Relaxed crystal structures

YNi2In (Pmma), relaxed in r2SCAN+rVV10:
{"group": "Pmma", "cell": {"a": 5.038, "b": 3.973, "c": 6.954}, "sites": [["Y", "2e", 0.25, 0, 0.2704], ["Ni", "2b", 0, 0.5, 0], ["Ni", "2e", 0.25, 0, 0.8903], ["In", "2f", 0.25, 0.5, 0.6488]]}

YPt2In (P63/mmc), relaxed in r2SCAN+rVV10:
{"group": "P6_3/mmc", "cell": {"a": 4.532, "c": 8.964}, "sites": [["Y", "2c", "1/3", "2/3", 0.25], ["Pt", "4f", "1/3", "2/3", 0.5908], ["In", "2a", 0, 0, 0]]}

Li2AcIn (Fm-3m), relaxed in r2SCAN+rVV10:
{"group": "Fm-3m", "cell": {"a": 7.31}, "sites": [["Li", "8c", 0.25, 0.25, 0.25], ["Ac", "4a", 0, 0, 0], ["In", "4b", 0.5, 0.5, 0.5]]}

LaPd2In (P63/mmc), relaxed in r2SCAN+rVV10:
{"group": "P6_3/mmc", "cell": {"a": 4.64, "c": 9.325}, "sites": [["La", "2c", "1/3", "2/3", 0.25], ["Pd", "4f", "1/3", "2/3", 0.5774], ["In", "2a", 0, 0, 0]]}

ScPd2In (Fm-3m), relaxed in r2SCAN+rVV10:
{"group": "Fm-3m", "cell": {"a": 6.503}, "sites": [["Sc", "4a", 0, 0, 0], ["Pd", "8c", 0.25, 0.25, 0.25], ["In", "4b", 0.5, 0.5, 0.5]]}

YPt2In (Fm-3m), relaxed in r2SCAN+rVV10:
{"group": "Fm-3m", "cell": {"a": 6.731}, "sites": [["Y", "4a", 0, 0, 0], ["Pt", "8c", 0.25, 0.25, 0.25], ["In", "4b", 0.5, 0.5, 0.5]]}

YPd2In (Fm-3m), relaxed in r2SCAN+rVV10:
{"group": "Fm-3m", "cell": {"a": 6.719}, "sites": [["Y", "4a", 0, 0, 0], ["Pd", "8c", 0.25, 0.25, 0.25], ["In", "4b", 0.5, 0.5, 0.5]]}

YNi2In (Pmma), relaxed in revTPSS:
{"group": "Pmma", "cell": {"a": 5.019, "b": 3.949, "c": 6.948}, "sites": [["Y", "2e", 0.25, 0, 0.2732], ["Ni", "2b", 0, 0.5, 0], ["Ni", "2e", 0.25, 0, 0.8925], ["In", "2f", 0.25, 0.5, 0.6491]]}
